Relaxed surfaces of PdRuSbTe3 (P21)

Miller indices refer to the conventional cell with roughly a = 6.4 Å, b = 6.5 Å, c = 6.5 Å, beta = 89.9°. A slab's termination, or an adsorbate's site, needn't be the most stable one. Unless it was free, the lattice is the bulk crystal's, which may come from another functional.

A (001) slab with H2O added as an adsorbate (H2OPd4Ru4Sb4Te12), relaxed in r2SCAN with the first 12 atoms held:
27
Lattice="6.4701 0 0 0 6.5561 0 0 0 25.9998" pbc="T T F"
Te 2.441 0.952 5.981
Te 0.911 4.246 6.058
Pd 0.046 0.045 6.97
Ru 3.174 3.29 6.968
Te 5.609 2.49 7.426
Sb 4.001 5.753 7.617
Sb 2.512 2.38 9.242
Te 0.941 5.68 9.372
Pd 0.061 3.227 10.096
Ru 3.257 6.535 10.115
Te 5.639 0.771 10.867
Te 4.016 4.097 10.941
Te 2.511 0.802 12.561
Te 0.875 4.03 12.628
Ru 3.258 3.258 13.375
Pd 6.455 6.493 13.383
Te 5.568 2.375 14.113
Sb 3.991 5.656 14.3
Sb 2.539 2.436 15.844
Te 0.9 5.717 16.013
Pd 0.022 3.268 16.537
Ru 3.318 6.539 16.62
Te 5.685 0.891 17.464
Te 4.071 4.127 17.563
H 1.644 0.459 18.806
O 2.606 0.579 18.762
H 2.738 1.531 18.872
